Relaxed structures: Fm-3m LaN(100) on Fd-3m Si(100)

1 cell of LaN(100) on 1 of Si(100), with [01-1] along [011]; the film is strained by +2.7% and +2.7% in the plane and −1.3% along its normal. The learned potential PET-MAD placed the film on the substrate, for up to three pairs of terminations. DFT then relaxed up to 6 Å on each side of the interface, with the rest of the substrate held and the rest of the film rigid, and the same atoms of each slab alone.

The interface (2 H, 9 La, 9 N and 17 Si atoms), relaxed in r2SCAN+rVV10:
37
Lattice="3.8403 0 0 0 3.8403 0 0 0 60.48" pbc="T T F"
H 1.923 1.659 7.658
H 1.915 3.691 8.808
Si 1.92 2.223 9.032
Si 3.839 1.895 10.323
Si 0 3.818 11.68
Si 1.92 0.002 13.036
Si 1.92 1.92 14.39
Si 0 1.92 15.748
Si 0 0 17.106
Si 1.92 0 18.464
Si 1.92 1.92 19.821
Si 0 1.92 21.179
Si 0 0 22.537
Si 1.92 0 23.895
Si 1.92 1.92 25.252
Si 3.837 1.92 26.62
Si 3.796 3.84 27.986
Si 1.877 3.84 29.364
Si 2.292 1.92 30.667
La 0.145 3.84 32.292
N 1.887 1.92 32.38
N 0.186 3.84 34.779
La 1.977 1.919 34.87
N 1.997 1.92 37.44
La 0.076 3.84 37.44
La 1.997 1.92 40.049
N 0.076 3.84 40.049
N 1.997 1.92 42.659
La 0.076 3.84 42.659
La 1.997 1.92 45.269
N 0.076 3.84 45.269
N 1.997 1.92 47.878
La 0.076 3.84 47.878
La 1.996 1.943 50.423
N 0.073 0.008 50.481
N 1.982 1.629 52.824
La 0.077 0.086 52.913

The strained slab of Fm-3m LaN(100) alone (9 La and 9 N atoms), relaxed in r2SCAN+rVV10:
18
Lattice="3.8403 0 0 0 3.8403 0 0 0 33.6" pbc="T T F"
La 0.093 3.833 6.46
N 1.626 1.912 6.594
N 3.836 3.833 8.901
La 1.963 1.912 8.967
N 1.917 1.913 11.581
La 3.837 3.833 11.581
La 1.917 1.913 14.191
N 3.837 3.833 14.191
N 1.917 1.913 16.8
La 3.837 3.833 16.8
La 1.917 1.913 19.41
N 3.837 3.833 19.41
N 1.917 1.913 22.02
La 3.837 3.833 22.02
N 3.834 0.001 24.622
La 1.916 1.936 24.565
N 1.903 1.622 26.965
La 3.838 0.079 27.055
